Relaxed structures from a DFT study of these cases:
- (cyclopentadienyl)tris(dimethylamido)hafnium adsorbed on a full inhibitor layer of hexafluoroacetylacetone (enol) (bound by Hhfac → C5HO2F6* + ½ H2; 2.7 per nm²) on bare Cu(111)
- the reaction HfCp(NMe2)3 → C11H22HfN3* + H* (by C-H scission; HfCp(NMe2)3 = (cyclopentadienyl)tris(dimethylamido)hafnium) at a full inhibitor layer of hexafluoroacetylacetone (enol) (bound by Hhfac → C5HO2F6* + ½ H2; 2.7 per nm²) on bare Cu(111)
- the reaction [C5HF6O2]* + HfCp(NMe2)3 → NMe2* + [C5HF6O2]Hf(C5H5)(NMe2)2* (HfCp(NMe2)3 = (cyclopentadienyl)tris(dimethylamido)hafnium) at a full inhibitor layer of hexafluoroacetylacetone (enol) (bound by Hhfac → C5HO2F6* + ½ H2; 2.7 per nm²) on bare Cu(111)
- the reaction HfCp(NMe2)3 → Hf(C5H5)(NMe2)2* + NMe2* (HfCp(NMe2)3 = (cyclopentadienyl)tris(dimethylamido)hafnium) at a full inhibitor layer of hexafluoroacetylacetone (enol) (bound by Hhfac → C5HO2F6* + ½ H2; 2.7 per nm²) on bare Cu(111)
- (cyclopentadienyl)tris(dimethylamido)hafnium adsorbed on a full inhibitor layer of hexafluoroacetylacetone (enol) (bound by Hhfac → C5HO2F6* + ½ H2; 2.7 per nm²), less one molecule per cell, on bare Cu(111)
- the reaction HfCp(NMe2)3 → C11H22HfN3* + H* (by C-H scission; HfCp(NMe2)3 = (cyclopentadienyl)tris(dimethylamido)hafnium) at a full inhibitor layer of hexafluoroacetylacetone (enol) (bound by Hhfac → C5HO2F6* + ½ H2; 2.7 per nm²), less one molecule per cell, on bare Cu(111)
- the reaction [C5HF6O2]* + HfCp(NMe2)3 → NMe2* + [C5HF6O2]Hf(C5H5)(NMe2)2* (HfCp(NMe2)3 = (cyclopentadienyl)tris(dimethylamido)hafnium) at a full inhibitor layer of hexafluoroacetylacetone (enol) (bound by Hhfac → C5HO2F6* + ½ H2; 2.7 per nm²), less one molecule per cell, on bare Cu(111)
- the reaction HfCp(NMe2)3 → Hf(C5H5)(NMe2)2* + NMe2* (HfCp(NMe2)3 = (cyclopentadienyl)tris(dimethylamido)hafnium) at a full inhibitor layer of hexafluoroacetylacetone (enol) (bound by Hhfac → C5HO2F6* + ½ H2; 2.7 per nm²), less one molecule per cell, on bare Cu(111)

They can include metastable forms and reference structures, such as a clean host or a free molecule. Learned potentials proposed many of the starting structures, and made any amorphous part.

A slab (C31Cu108F24H27HfN3O8), relaxed in r2SCAN+rVV10 with the first 54 atoms held:
202
Lattice="13.0813 0 0 -6.5407 11.3288 0 0 0 30" pbc="T T F"
Cu 2.907 0 6
Cu 7.267 0 6
Cu 11.628 0 6
Cu 0.727 1.259 6
Cu 5.087 1.259 6
Cu 9.448 1.259 6
Cu -1.454 2.518 6
Cu 2.907 2.518 6
Cu 7.267 2.518 6
Cu 0.727 3.776 6
Cu 5.087 3.776 6
Cu 9.448 3.776 6
Cu -1.454 5.035 6
Cu 2.907 5.035 6
Cu 7.267 5.035 6
Cu -3.634 6.294 6
Cu 0.727 6.294 6
Cu 5.087 6.294 6
Cu -1.454 7.553 6
Cu 2.907 7.553 6
Cu 7.267 7.553 6
Cu -3.634 8.811 6
Cu 0.727 8.811 6
Cu 5.087 8.811 6
Cu -5.814 10.07 6
Cu -1.453 10.07 6
Cu 2.907 10.07 6
Cu 1.454 0 8.056
Cu 5.814 0 8.056
Cu 10.174 0 8.056
Cu -0.727 1.259 8.056
Cu 3.634 1.259 8.056
Cu 7.994 1.259 8.056
Cu 1.454 2.518 8.056
Cu 5.814 2.518 8.056
Cu 10.174 2.518 8.056
Cu -0.727 3.776 8.056
Cu 3.634 3.776 8.056
Cu 7.994 3.776 8.056
Cu -2.907 5.035 8.056
Cu 1.454 5.035 8.056
Cu 5.814 5.035 8.056
Cu -0.727 6.294 8.056
Cu 3.634 6.294 8.056
Cu 7.994 6.294 8.056
Cu -2.907 7.553 8.056
Cu 1.454 7.553 8.056
Cu 5.814 7.553 8.056
Cu -5.087 8.811 8.056
Cu -0.727 8.811 8.056
Cu 3.634 8.811 8.056
Cu -2.907 10.07 8.056
Cu 1.454 10.07 8.056
Cu 5.814 10.07 8.056
Cu 2.177 1.25 10.093
Cu 10.895 1.243 10.078
Cu 6.531 1.264 10.124
Cu -0.031 2.503 10.101
Cu 4.35 2.501 10.096
Cu 8.688 2.509 10.101
Cu 2.177 3.75 10.087
Cu 6.532 3.755 10.132
Cu 10.895 3.76 10.067
Cu -0.007 5.019 10.07
Cu 4.367 5.032 10.119
Cu 8.721 5.013 10.11
Cu -2.193 6.279 10.094
Cu 2.17 6.281 10.066
Cu 6.526 6.282 10.113
Cu 4.367 7.536 10.118
Cu 8.709 7.532 10.088
Cu 0.004 7.551 10.096
Cu -2.177 8.802 10.09
Cu 2.161 8.814 10.123
Cu 6.534 8.806 10.141
Cu -0.008 10.048 10.114
Cu -4.393 10.056 10.107
Cu 4.35 10.057 10.09
Cu -2.18 11.313 10.108
Cu 2.186 11.327 10.112
Cu 6.538 11.299 10.114
Cu 11.647 0.018 12.097
Cu 5.084 1.192 12.138
Cu 0.708 1.259 12.118
Cu 9.448 1.268 12.132
Cu 2.843 2.501 12.127
Cu 0.697 3.757 12.114
Cu 5.064 3.789 12.117
Cu 9.485 3.754 12.136
Cu -1.43 5.02 12.106
Cu 2.856 5.029 12.078
Cu 7.271 4.985 12.103
Cu -3.571 6.269 12.127
Cu 0.717 6.25 12.09
Cu -1.455 7.521 12.093
Cu 2.879 7.51 12.077
Cu 7.262 7.57 12.11
Cu -3.608 8.812 12.076
Cu 5.071 8.774 12.126
Cu 2.875 10.08 12.134
Cu -3.656 11.307 12.106
Cu 0.73 11.327 12.099
Cu -1.451 2.513 12.186
Cu 5.069 6.276 12.235
Cu 0.732 8.777 12.198
Cu -1.478 10.061 12.163
Cu 7.246 2.498 12.252
Cu -5.811 10.078 12.262
H 10.176 2.504 13.104
O 4.235 2.546 13.716
O 8.113 6.403 13.707
O 4.27 9.951 13.779
O -0.038 8.937 14.052
O 7.114 2.764 14.318
O 5.247 6.202 14.282
O 7.238 9.609 14.294
F 0.961 6.432 14.841
C 4.195 2.616 14.992
C 8.141 6.454 14.985
F -2.828 7.535 14.951
F 2.459 7.98 15.019
C 4.374 10.316 14.992
F 2.012 10.68 14.971
F 2.003 3.504 15.083
F 2.208 1.352 15.172
H -0.494 4.452 15.221
F -2.856 5.413 15.345
C 0.19 8.646 15.263
F 9.83 1.023 15.415
H -0.804 2.27 15.42
C 5.723 6.232 15.431
C 6.783 9.878 15.423
O -1.673 10.967 15.41
C 6.607 2.816 15.452
C 1.266 7.581 15.485
C 2.781 2.502 15.552
C -3.53 6.572 15.554
C 3.146 11.018 15.577
C 5.257 2.78 15.85
C 7.066 6.36 15.844
C 5.486 10.245 15.812
F 8.799 3.324 16.249
F 3.563 5.573 16.173
F -4.079 9.511 16.194
C -0.513 4.57 16.305
C -0.387 9.196 16.385
C -1.263 10.317 16.361
C -0.723 2.234 16.51
C 7.604 2.861 16.629
C 4.687 6.178 16.573
C -5.296 9.833 16.598
H -0.442 5.569 16.725
H 0.15 1.653 16.805
F 1.43 7.257 16.787
H 11.471 1.75 16.918
F 2.721 2.568 16.894
H 5.047 2.822 16.908
H 7.261 6.39 16.905
F -3.5 6.806 16.877
H 5.343 10.497 16.854
F 3.004 10.784 16.896
F 4.366 7.423 16.979
F 7.782 1.625 17.14
N -0.62 3.573 17.085
F -5.223 11.03 17.23
H -0.094 8.814 17.352
F 7.402 8.943 17.543
F 7.181 3.636 17.648
F 5.131 5.523 17.664
F 4.022 0.462 17.787
C -1.69 10.747 17.796
H 9.73 4.68 17.94
H 2.134 5.49 18.202
F -2.309 9.742 18.459
F -0.616 11.092 18.544
H 1.753 3.813 18.551
C 10.07 4.476 18.941
C 1.862 4.807 19.011
H 9.632 2.304 19.157
H 6.443 11.277 19.21
Hf -0.644 3.726 19.317
H 11.493 0.88 19.373
H 0.993 7.286 19.507
C 10.029 3.214 19.585
H -2.279 6.456 19.624
H 2.063 0.988 19.682
H 2.701 4.738 19.715
N 0.626 5.221 19.67
C 12.482 0.719 19.806
N 0.186 1.947 19.824
C -2.453 5.411 19.836
C 1.516 1.67 20.345
C 0.741 6.532 20.264
H 2.099 2.584 20.451
H -0.194 6.821 20.74
H 12.346 0.317 20.82
C 10.574 3.367 20.882
C -2.126 4.726 21.033
H 1.536 6.551 21.021
H 1.456 1.196 21.334
H 10.687 2.59 21.622
H -1.67 5.159 21.911

A slab (C20Cu108F24H4O8), relaxed in r2SCAN+rVV10 with the first 54 atoms held:
164
Lattice="13.0813 0 0 -6.5407 11.3288 0 0 0 25" pbc="T T F"
Cu 2.907 0 6
Cu 7.267 0 6
Cu 11.628 0 6
Cu 0.727 1.259 6
Cu 5.087 1.259 6
Cu 9.448 1.259 6
Cu -1.454 2.518 6
Cu 2.907 2.518 6
Cu 7.267 2.518 6
Cu 0.727 3.776 6
Cu 5.087 3.776 6
Cu 9.448 3.776 6
Cu -1.454 5.035 6
Cu 2.907 5.035 6
Cu 7.267 5.035 6
Cu -3.634 6.294 6
Cu 0.727 6.294 6
Cu 5.087 6.294 6
Cu -1.454 7.553 6
Cu 2.907 7.553 6
Cu 7.267 7.553 6
Cu -3.634 8.811 6
Cu 0.727 8.811 6
Cu 5.087 8.811 6
Cu -5.814 10.07 6
Cu -1.453 10.07 6
Cu 2.907 10.07 6
Cu 1.454 0 8.056
Cu 5.814 0 8.056
Cu 10.174 0 8.056
Cu -0.727 1.259 8.056
Cu 3.634 1.259 8.056
Cu 7.994 1.259 8.056
Cu 1.454 2.518 8.056
Cu 5.814 2.518 8.056
Cu 10.174 2.518 8.056
Cu -0.727 3.776 8.056
Cu 3.634 3.776 8.056
Cu 7.994 3.776 8.056
Cu -2.907 5.035 8.056
Cu 1.454 5.035 8.056
Cu 5.814 5.035 8.056
Cu -0.727 6.294 8.056
Cu 3.634 6.294 8.056
Cu 7.994 6.294 8.056
Cu -2.907 7.553 8.056
Cu 1.454 7.553 8.056
Cu 5.814 7.553 8.056
Cu -5.087 8.811 8.056
Cu -0.727 8.811 8.056
Cu 3.634 8.811 8.056
Cu -2.907 10.07 8.056
Cu 1.454 10.07 8.056
Cu 5.814 10.07 8.056
Cu 2.18 1.252 10.101
Cu 6.529 1.266 10.124
Cu 10.887 1.254 10.072
Cu -0.012 2.501 10.08
Cu 4.35 2.501 10.099
Cu 8.684 2.508 10.113
Cu 2.178 3.75 10.089
Cu 6.531 3.759 10.133
Cu 10.892 3.762 10.076
Cu -0.01 5.017 10.07
Cu 4.368 5.033 10.117
Cu 8.713 5.027 10.092
Cu -2.189 6.291 10.114
Cu 2.174 6.284 10.062
Cu 6.526 6.281 10.114
Cu -0.005 7.546 10.085
Cu 4.373 7.544 10.128
Cu 8.71 7.535 10.092
Cu -2.169 8.809 10.112
Cu 2.169 8.813 10.109
Cu 6.528 8.801 10.139
Cu -4.388 10.054 10.102
Cu -0.018 10.057 10.115
Cu 4.355 10.055 10.093
Cu -2.179 11.302 10.133
Cu 2.181 11.31 10.1
Cu 6.545 11.3 10.098
Cu 7.284 0.002 12.098
Cu 11.633 0.053 12.062
Cu 5.089 1.206 12.137
Cu 0.705 1.254 12.12
Cu 9.458 1.26 12.109
Cu 2.838 2.479 12.142
Cu 11.625 2.511 12.129
Cu 9.481 3.744 12.094
Cu 0.693 3.751 12.107
Cu 5.08 3.784 12.116
Cu -1.447 4.995 12.111
Cu 2.854 5.03 12.069
Cu 7.271 4.98 12.11
Cu 0.716 6.239 12.073
Cu -3.577 6.271 12.137
Cu -1.453 7.507 12.131
Cu 2.871 7.5 12.073
Cu 7.26 7.564 12.108
Cu -3.622 8.814 12.08
Cu 0.764 8.785 12.125
Cu 2.891 10.083 12.15
Cu -3.662 11.307 12.12
Cu 5.066 6.29 12.22
Cu 5.069 8.822 12.167
Cu 7.259 10.081 12.223
Cu 7.279 2.492 12.26
Cu -1.479 10.084 12.251
O 4.116 2.851 13.711
O 8.032 6.296 13.669
O -0.446 8.836 13.772
O 4.029 9.633 13.891
O 6.945 9.37 14.136
O 6.932 2.848 14.25
O 5.123 6.306 14.237
F 0.165 6.341 14.797
F 1.889 7.662 14.847
O 5.004 0.001 14.867
F 1.957 4.101 14.924
C 4.251 10.351 14.912
C 4.068 3.047 14.975
C 8.041 6.408 14.95
C -0.224 8.67 15.035
F 1.894 10.724 14.951
F -2.807 5.621 15.067
F -3.131 7.758 15.125
F 9.735 1.115 15.151
F 1.989 1.96 15.22
C 6.675 10.014 15.187
C 6.487 3.067 15.393
C 5.605 6.404 15.382
C 0.653 7.465 15.361
C 2.638 3.098 15.521
C -3.635 6.571 15.53
F -4.104 10.433 15.456
C 3.057 11.14 15.467
C 5.451 10.543 15.585
C 5.149 3.206 15.812
C 6.954 6.441 15.789
C -1.357 10.683 15.894
F 8.702 3.622 16.058
C -0.665 9.447 16.061
C -5.225 10.199 16.148
F 3.451 5.891 16.25
C 7.549 3.12 16.512
C 4.569 6.565 16.516
H 5.423 11.126 16.493
F 4.244 7.867 16.649
F 0.789 7.237 16.665
F 2.571 3.286 16.835
H 7.149 6.527 16.846
F 2.978 11.041 16.798
H 4.959 3.374 16.861
F -3.601 6.54 16.86
F -5.036 9.073 16.865
F 7.786 1.877 16.961
F -5.404 11.199 17.016
F 3.822 0.931 17.097
H -0.469 9.113 17.07
C -1.881 11.238 17.248
F 7.163 3.86 17.563
F 5.032 6.143 17.702
F -2.523 10.282 17.944
F 5.692 0.33 18.004

A slab (C26Cu108F18H26HfN3O6), relaxed in r2SCAN+rVV10 with the first 54 atoms held:
188
Lattice="13.0813 0 0 -6.5407 11.3288 0 0 0 27.5" pbc="T T F"
Cu 2.907 0 6
Cu 7.267 0 6
Cu 11.628 0 6
Cu 0.727 1.259 6
Cu 5.087 1.259 6
Cu 9.448 1.259 6
Cu -1.454 2.518 6
Cu 2.907 2.518 6
Cu 7.267 2.518 6
Cu 0.727 3.776 6
Cu 5.087 3.776 6
Cu 9.448 3.776 6
Cu -1.454 5.035 6
Cu 2.907 5.035 6
Cu 7.267 5.035 6
Cu -3.634 6.294 6
Cu 0.727 6.294 6
Cu 5.087 6.294 6
Cu -1.454 7.553 6
Cu 2.907 7.553 6
Cu 7.267 7.553 6
Cu -3.634 8.811 6
Cu 0.727 8.811 6
Cu 5.087 8.811 6
Cu -5.814 10.07 6
Cu -1.453 10.07 6
Cu 2.907 10.07 6
Cu 1.454 0 8.055
Cu 5.814 0 8.055
Cu 10.174 0 8.055
Cu -0.727 1.259 8.055
Cu 3.634 1.259 8.055
Cu 7.994 1.259 8.055
Cu 1.454 2.518 8.055
Cu 5.814 2.518 8.055
Cu 10.174 2.518 8.055
Cu -0.727 3.776 8.055
Cu 3.634 3.776 8.055
Cu 7.994 3.776 8.055
Cu -2.907 5.035 8.055
Cu 1.454 5.035 8.055
Cu 5.814 5.035 8.055
Cu -0.727 6.294 8.055
Cu 3.634 6.294 8.055
Cu 7.994 6.294 8.055
Cu -2.907 7.553 8.055
Cu 1.454 7.553 8.055
Cu 5.814 7.553 8.055
Cu -5.087 8.811 8.055
Cu -0.727 8.811 8.055
Cu 3.634 8.811 8.055
Cu -2.907 10.07 8.055
Cu 1.454 10.07 8.055
Cu 5.814 10.07 8.055
Cu 2.184 1.249 10.098
Cu 6.525 1.247 10.098
Cu 10.898 1.233 10.108
Cu -0.012 2.509 10.076
Cu 4.356 2.51 10.128
Cu 8.712 2.503 10.073
Cu 2.173 3.764 10.106
Cu 6.517 3.763 10.111
Cu 10.894 3.765 10.081
Cu -0.011 5.03 10.088
Cu 4.358 5.007 10.126
Cu 8.711 5.02 10.079
Cu -2.188 6.279 10.084
Cu 2.174 6.28 10.1
Cu 6.542 6.299 10.118
Cu 4.339 7.545 10.118
Cu 8.695 7.542 10.108
Cu 0.007 7.555 10.124
Cu -2.188 8.794 10.074
Cu 2.164 8.786 10.125
Cu 6.54 8.791 10.127
Cu 0.01 10.046 10.105
Cu -4.371 10.069 10.121
Cu 4.368 10.057 10.096
Cu -2.188 11.323 10.09
Cu 2.178 11.318 10.075
Cu 6.529 11.306 10.103
Cu 5.139 1.221 12.122
Cu 0.697 1.277 12.089
Cu 9.433 1.259 12.127
Cu 2.855 2.547 12.134
Cu 7.293 2.493 12.114
Cu 11.608 2.51 12.113
Cu 0.698 3.763 12.115
Cu 9.425 3.75 12.091
Cu -1.468 5.003 12.12
Cu 2.892 5.009 12.135
Cu 7.285 5.015 12.108
Cu 0.674 6.258 12.116
Cu 5.092 6.274 12.104
Cu 9.446 6.26 12.097
Cu -1.484 7.519 12.109
Cu -3.614 8.786 12.103
Cu 5.046 8.773 12.128
Cu -1.46 10.028 12.073
Cu -5.782 10.073 12.142
Cu 2.888 10.081 12.077
Cu -3.653 11.292 12.145
Cu 0.74 11.327 12.11
Cu 11.59 0.037 12.163
Cu 5.096 3.762 12.23
Cu 2.89 7.538 12.17
Cu 7.266 7.529 12.239
Cu 0.717 8.806 12.229
O 3.719 1.145 13.719
O 5.758 10.11 13.746
H -1.577 4.454 14.033
O 2.39 6.677 14.011
O 5.445 3.455 14.221
O 7.525 7.791 14.239
O 0.613 9.033 14.221
H -0.645 6.704 14.501
H 9.921 5.065 14.588
H 0.705 2.406 14.941
H 0.621 4.181 14.893
F 4.981 6.332 14.942
C 3.967 0.981 14.969
C -2.225 4.609 14.952
F -2.775 9.962 15.036
C 5.676 10.014 15.024
H -2.231 7.233 15.092
C 2.787 7.185 15.104
F 3.636 11.226 15.052
C 5.568 2.822 15.287
H 2.146 3.378 15.267
H 10.637 3.601 15.314
C 1.304 9.155 15.257
F -4.586 11.124 15.277
F 7.424 0.152 15.369
C 1.06 3.332 15.428
C -1.298 6.738 15.403
C 7.224 8.126 15.397
F 7.825 3.487 15.512
F 11.979 0.966 15.585
C -3.271 11.095 15.571
C 4.826 1.718 15.749
C 2.342 8.342 15.732
C 4.822 11.1 15.675
C 3.915 6.389 15.774
C 6.316 9.11 15.838
N -1.533 5.409 15.901
F 3.531 5.128 16.015
F 8.52 6.259 16.097
H -0.799 7.36 16.147
C 0.891 10.363 16.118
C 6.687 3.343 16.211
C 8.002 7.409 16.521
F -0.36 10.185 16.587
F 6.363 4.543 16.719
H 2.807 8.619 16.665
H 5.003 1.377 16.757
N 0.73 3.379 16.839
F 4.34 6.912 16.931
F -4.059 8.189 16.941
H 6.159 9.194 16.903
F -3.149 11.012 16.897
F 4.578 10.87 16.972
H 9.922 2.378 17.105
F 6.946 2.527 17.243
F 1.685 10.581 17.172
H 1.197 1.352 17.262
H 2.544 2.492 17.434
C 1.461 2.373 17.579
Hf -0.766 4.538 17.602
F 7.234 7.154 17.592
C 10.367 2.885 17.949
H 9.158 4.749 18.099
H 2.193 5.309 18.391
N 0.249 6.086 18.433
C 9.955 4.129 18.482
H 2.111 7.077 18.495
H 11.974 1.481 18.574
H -1.538 7.192 18.624
H -0.07 8.168 18.566
C 11.442 2.405 18.732
H 1.265 2.451 18.651
C 1.64 6.141 18.828
C -0.49 7.224 18.943
C -2.304 4.419 19.596
C -1.386 3.35 19.752
H 1.756 6.099 19.922
H -0.473 7.274 20.043
H -2.365 5.296 20.222
H -0.622 3.28 20.514

A slab (C26Cu108F18H26HfN3O6), relaxed in r2SCAN+rVV10 with the first 54 atoms held:
188
Lattice="13.0813 0 0 -6.5407 11.3288 0 0 0 27.5" pbc="T T F"
Cu 2.907 0 6
Cu 7.267 0 6
Cu 11.628 0 6
Cu 0.727 1.259 6
Cu 5.087 1.259 6
Cu 9.448 1.259 6
Cu -1.454 2.518 6
Cu 2.907 2.518 6
Cu 7.267 2.518 6
Cu 0.727 3.776 6
Cu 5.087 3.776 6
Cu 9.448 3.776 6
Cu -1.454 5.035 6
Cu 2.907 5.035 6
Cu 7.267 5.035 6
Cu -3.634 6.294 6
Cu 0.727 6.294 6
Cu 5.087 6.294 6
Cu -1.454 7.553 6
Cu 2.907 7.553 6
Cu 7.267 7.553 6
Cu -3.634 8.811 6
Cu 0.727 8.811 6
Cu 5.087 8.811 6
Cu -5.814 10.07 6
Cu -1.453 10.07 6
Cu 2.907 10.07 6
Cu 1.454 0 8.055
Cu 5.814 0 8.055
Cu 10.174 0 8.055
Cu -0.727 1.259 8.055
Cu 3.634 1.259 8.055
Cu 7.994 1.259 8.055
Cu 1.454 2.518 8.055
Cu 5.814 2.518 8.055
Cu 10.174 2.518 8.055
Cu -0.727 3.776 8.055
Cu 3.634 3.776 8.055
Cu 7.994 3.776 8.055
Cu -2.907 5.035 8.055
Cu 1.454 5.035 8.055
Cu 5.814 5.035 8.055
Cu -0.727 6.294 8.055
Cu 3.634 6.294 8.055
Cu 7.994 6.294 8.055
Cu -2.907 7.553 8.055
Cu 1.454 7.553 8.055
Cu 5.814 7.553 8.055
Cu -5.087 8.811 8.055
Cu -0.727 8.811 8.055
Cu 3.634 8.811 8.055
Cu -2.907 10.07 8.055
Cu 1.454 10.07 8.055
Cu 5.814 10.07 8.055
Cu 2.184 1.247 10.099
Cu 6.53 1.238 10.121
Cu 10.904 1.235 10.109
Cu -0.009 2.508 10.083
Cu 4.354 2.509 10.13
Cu 8.711 2.507 10.069
Cu 2.169 3.756 10.099
Cu 6.515 3.765 10.109
Cu 10.894 3.765 10.084
Cu -0.01 5.026 10.083
Cu 4.354 5 10.114
Cu 8.712 5.021 10.082
Cu -2.188 6.277 10.094
Cu 2.179 6.295 10.109
Cu 6.536 6.291 10.098
Cu -0.003 7.545 10.104
Cu 4.344 7.545 10.109
Cu 8.706 7.541 10.102
Cu -2.186 8.794 10.073
Cu 2.179 8.796 10.117
Cu 6.538 8.795 10.096
Cu -4.367 10.066 10.118
Cu 0.007 10.06 10.097
Cu 4.358 10.061 10.13
Cu -2.19 11.323 10.098
Cu 2.176 11.313 10.096
Cu 6.524 11.305 10.117
Cu 5.117 1.225 12.137
Cu 0.692 1.273 12.095
Cu 9.436 1.294 12.094
Cu -1.461 2.533 12.117
Cu 7.29 2.513 12.11
Cu 2.846 2.553 12.135
Cu 0.697 3.774 12.131
Cu 9.437 3.764 12.099
Cu -1.463 5.01 12.126
Cu 2.873 5.016 12.121
Cu 7.288 5.024 12.115
Cu 5.09 6.245 12.084
Cu 0.693 6.258 12.129
Cu 9.445 6.271 12.127
Cu -1.476 7.525 12.13
Cu -3.616 8.776 12.112
Cu 0.68 8.751 12.13
Cu 5.073 8.776 12.107
Cu -1.471 10.024 12.087
Cu -5.794 10.08 12.135
Cu 2.922 10.075 12.111
Cu 7.247 0.015 12.151
Cu 11.626 0.018 12.207
Cu 5.078 3.769 12.23
Cu 2.882 7.504 12.193
Cu 7.287 7.501 12.158
Cu -3.655 11.277 12.151
O 3.558 1.296 13.711
O 1.504 10.077 13.744
O 6.475 8.803 13.758
O 3.281 7.816 14.145
O 5.465 3.456 14.208
O 4.743 11.145 14.177
H -1.895 4.538 14.346
H 9.812 5.649 14.506
H -0.336 6.405 14.645
H -1.744 7.479 14.745
C 3.45 1.415 14.989
C 6.463 8.864 15.037
C 1.355 9.893 15.001
F 7.029 0.761 15.149
F 1.157 0.898 15.1
C -2.567 5.023 15.096
F -3.989 10.573 15.236
F 6.887 6.562 15.297
F -4.483 7.883 15.318
C 2.795 7.917 15.293
C 5.253 3.041 15.359
C -1.077 6.836 15.354
F -0.908 10.446 15.362
C 4.978 10.81 15.354
C 2.362 0.529 15.585
H 9.941 4.226 15.568
F 3.46 5.675 15.643
C 0.351 10.85 15.646
C 7.311 7.773 15.694
C 4.221 2.192 15.816
C 1.921 8.903 15.782
C 5.784 9.762 15.834
F 7.434 3.806 15.866
F 9.69 0.871 15.969
N -1.815 5.798 16.032
H 0.49 4.275 16.054
H -0.541 7.469 16.063
C 3.254 6.831 16.284
C 10.861 0.393 16.41
C 6.257 3.519 16.43
F 11.657 1.45 16.664
H 1.646 8.863 16.826
F 2.296 0.581 16.919
H 4.095 2.079 16.883
F 4.412 7.183 16.876
H 5.864 9.642 16.904
H 0.745 2.768 16.951
C 0.873 3.858 16.99
H 1.952 4.061 17.033
F 5.804 4.623 17.049
F 7.277 7.807 17.032
F 0.465 10.919 16.974
F 2.357 6.617 17.257
F 6.466 2.589 17.375
H 9.523 3.08 17.434
H 8.386 5.514 17.54
F 4.096 11.098 17.577
H -2.727 8.17 17.868
H -1.401 9.327 17.987
N 0.188 4.427 18.135
Hf -1.529 5.513 18.055
C 9.655 3.811 18.217
C 9.046 5.089 18.28
C -1.874 8.469 18.485
N -0.936 7.373 18.642
H 0.744 8.618 18.954
H 0.689 2.82 19.426
C 10.449 3.646 19.373
C 0.746 3.919 19.369
C 0.22 7.765 19.415
H 1.806 4.196 19.468
C 9.469 5.716 19.471
H 0.928 6.939 19.49
H -2.265 8.827 19.451
H 11.048 2.779 19.61
H 9.188 6.702 19.807
C -2.739 4.825 20.147
H 0.222 4.326 20.239
H -0.055 8.081 20.433
H -2.246 5.018 21.089
